Relaxed crystal structures

Nb2WO8 (Cm), relaxed in r2SCAN:
{"group": "Cm", "cell": {"a": 20.509, "b": 3.785, "c": 3.964, "beta": 90.42}, "sites": [["Nb", "2a", 0.006, 0, 0.04], ["Nb", "2a", 0.3733, 0, 0.1661], ["W", "2a", 0.1898, 0, 0.0274], ["O", "2a", 0.0048, 0, 0.5906], ["O", "2a", 0.0981, 0, 0.0939], ["O", "2a", 0.1897, 0, 0.5877], ["O", "2a", 0.2812, 0, 0.1035], ["O", "2a", 0.374, 0, 0.6149], ["O", "2a", 0.4799, 0, 0.1001], ["O", "2a", 0.6897, 0, 0.0823], ["O", "2a", 0.8992, 0, 0.1054]]}

Ta2MoO8 (Cm), relaxed in r2SCAN:
{"group": "Cm", "cell": {"a": 20.561, "b": 3.785, "c": 3.913, "beta": 90.28}, "sites": [["Ta", "2a", 0.006, 0, 0.055], ["Ta", "2a", 0.3724, 0, 0.1308], ["Mo", "2a", 0.1893, 0, 0.0136], ["O", "2a", 0.0051, 0, 0.582], ["O", "2a", 0.098, 0, 0.0839], ["O", "2a", 0.1892, 0, 0.5768], ["O", "2a", 0.2804, 0, 0.0901], ["O", "2a", 0.3729, 0, 0.6019], ["O", "2a", 0.4791, 0, 0.0894], ["O", "2a", 0.6893, 0, 0.0721], ["O", "2a", 0.8991, 0, 0.0942]]}

Ta2NbO8 (Cmm2), relaxed in r2SCAN:
{"group": "Cmm2", "cell": {"a": 3.861, "b": 20.943, "c": 3.891}, "sites": [["Ta", "4e", 0, 0.184, 0], ["Nb", "2a", 0, 0, 0.0172], ["O", "2a", 0, 0, 0.5046], ["O", "2b", 0, 0.5, 0.9979], ["O", "4e", 0, 0.096, 0.0022], ["O", "4e", 0, 0.189, 0.5008], ["O", "4e", 0, 0.2912, 0.0009]]}

Ta2NbO8 (C2/m), relaxed in r2SCAN:
{"group": "C2/m", "cell": {"a": 13.035, "b": 11.515, "c": 3.901, "beta": 90.19}, "sites": [["Nb", "4i", 0.1487, 0, 0.0553], ["Ta", "8j", 0.1459, 0.3323, 0.0352], ["O", "4g", 0, 0.0644, 0], ["O", "4g", 0, 0.3333, 0], ["O", "4i", 0.1449, 0, 0.5104], ["O", "8j", 0.148, 0.3357, 0.5085], ["O", "4i", 0.3106, 0, 0.0001], ["O", "8j", 0.312, 0.332, -0.0045]]}

TaNb2O8 (C2/m), relaxed in r2SCAN:
{"group": "C2/m", "cell": {"a": 13.01, "b": 11.502, "c": 3.933, "beta": 90.28}, "sites": [["Ta", "4i", 0.1488, 0, 0.0477], ["Nb", "8j", 0.1458, 0.332, 0.0567], ["O", "4g", 0, 0.065, 0], ["O", "4g", 0, 0.3356, 0], ["O", "4i", 0.1456, 0, 0.5109], ["O", "8j", 0.1477, 0.3362, 0.5102], ["O", "4i", 0.3085, 0, -0.0017], ["O", "8j", 0.313, 0.3314, -0.0051]]}

Ta4Nb2O15 (C2/m), relaxed in r2SCAN:
{"group": "C2/m", "cell": {"a": 12.965, "b": 11.496, "c": 3.91, "beta": 90.53}, "sites": [["Nb", "4i", 0.1459, 0, 0.0547], ["Ta", "8j", 0.1462, 0.3334, 0.0402], ["O", "2a", 0, 0, 0], ["O", "4g", 0, 0.3319, 0], ["O", "4i", 0.149, 0, 0.5115], ["O", "8j", 0.149, 0.3327, 0.5106], ["O", "4i", 0.3164, 0, -0.0023], ["O", "8j", 0.3142, 0.3338, -0.0029]]}

Ta2NbO8 (P-1), relaxed in r2SCAN:
{"group": "P-1", "cell": {"a": 6.787, "b": 11.521, "c": 3.897, "alpha": 90.01, "beta": 90.19, "gamma": 73.91}, "sites": [["Nb", "2i", 0.2984, 0.9486, 0.053], ["Ta", "2i", 0.2935, 0.2853, 0.0333], ["Ta", "2i", 0.2889, 0.6177, 0.0345], ["O", "2i", 0.0012, 0.0641, 0.0001], ["O", "2i", 0.0007, 0.3339, -0.0026], ["O", "2i", 0.2888, 0.9526, 0.5092], ["O", "2i", 0.2953, 0.2803, 0.5072], ["O", "2i", 0.2982, 0.616, 0.5098], ["O", "2i", 0.6155, 0.8961, -0.0009], ["O", "2i", 0.6236, 0.2322, 0.9949], ["O", "2i", 0.6316, 0.5614, 0.9975]]}

Ta2NbO8 (P-1), relaxed in r2SCAN:
{"group": "P-1", "cell": {"a": 6.789, "b": 8.614, "c": 5.476, "alpha": 72.39, "beta": 78.82, "gamma": 75.38}, "sites": [["Nb", "2i", 0.2987, 0.935, 0.9763], ["Ta", "2i", 0.2929, 0.2714, 0.3139], ["Ta", "2i", 0.2897, 0.6031, 0.6481], ["O", "2i", 0.0008, 0.0638, 0.065], ["O", "2i", -0.0007, 0.3327, 0.3342], ["O", "2i", 0.2967, 0.781, 0.2846], ["O", "2i", 0.2914, 0.1148, 0.6266], ["O", "2i", 0.2947, 0.4464, 0.9595], ["O", "2i", 0.6177, 0.8965, 0.8909], ["O", "2i", 0.6221, 0.2333, 0.2344], ["O", "2i", 0.6309, 0.5616, 0.558]]}

TaNb2O8 (P-1), relaxed in r2SCAN:
{"group": "P-1", "cell": {"a": 6.78, "b": 11.509, "c": 3.93, "alpha": 90.01, "beta": 90.29, "gamma": 73.74}, "sites": [["Nb", "2i", 0.2986, 0.9489, 0.058], ["Ta", "2i", 0.2951, 0.2857, 0.0421], ["Nb", "2i", 0.2873, 0.6179, 0.0576], ["O", "2i", 0.0009, 0.0643, 0], ["O", "2i", 0.0007, 0.3328, 0.9957], ["O", "2i", 0.2902, 0.9521, 0.5091], ["O", "2i", 0.2943, 0.2818, 0.5083], ["O", "2i", 0.2994, 0.6169, 0.5122], ["O", "2i", 0.6161, 0.896, 0.9984], ["O", "2i", 0.6221, 0.2323, 0.9943], ["O", "2i", 0.6343, 0.5604, 0.9979]]}

Ta2NbO8 (P2), relaxed in r2SCAN:
{"group": "P2", "cell": {"a": 11.525, "b": 3.894, "c": 6.787, "beta": 106.06}, "sites": [["Nb", "2e", 0.9487, 0.053, 0.7028], ["Ta", "2e", 0.2851, -0.0252, 0.7057], ["Ta", "2e", 0.6176, 0.0313, 0.712], ["O", "2e", 0.0639, 0.9778, 0.9985], ["O", "2e", 0.3339, 0.0063, 0.9985], ["O", "2e", 0.9528, 0.5083, 0.7129], ["O", "2e", 0.28, 0.4994, 0.704], ["O", "2e", 0.6159, 0.5104, 0.7021], ["O", "2e", 0.8962, 0.0088, 0.3851], ["O", "2e", 0.2322, 0.006, 0.3753], ["O", "2e", 0.5615, 0.0063, 0.3685]]}

Ta2NbO8 (P1), relaxed in r2SCAN:
{"group": "P1", "cell": {"a": 11.524, "b": 3.894, "c": 6.788, "alpha": 90.14, "beta": 106.08, "gamma": 89.99}, "sites": [["Nb", "1a", 0.9487, 0.053, 0.7028], ["Nb", "1a", 0.0514, 0.0541, 0.2973], ["Ta", "1a", 0.2852, 0.9752, 0.7059], ["Ta", "1a", 0.7149, 0.9793, 0.2938], ["Ta", "1a", 0.6176, 0.9802, 0.7114], ["Ta", "1a", 0.3824, 0.0364, 0.2883], ["O", "1a", 0.064, 0.9782, 0.9985], ["O", "1a", 0.9361, 0.9785, 0.0015], ["O", "1a", 0.3338, 0.0079, 0.9988], ["O", "1a", 0.6661, 0.0048, 0.001], ["O", "1a", 0.9529, 0.5083, 0.7131], ["O", "1a", 0.0473, 0.5093, 0.2872], ["O", "1a", 0.2802, 0.5001, 0.704], ["O", "1a", 0.7201, 0.5014, 0.2958], ["O", "1a", 0.6158, 0.501, 0.7017], ["O", "1a", 0.3842, 0.5132, 0.2981], ["O", "1a", 0.8962, 0.01, 0.385], ["O", "1a", 0.1039, 0.0092, 0.615], ["O", "1a", 0.2323, 0.0077, 0.3755], ["O", "1a", 0.7679, 0.0049, 0.6245], ["O", "1a", 0.5615, 0.0043, 0.3681], ["O", "1a", 0.4385, 0.006, 0.6314]]}
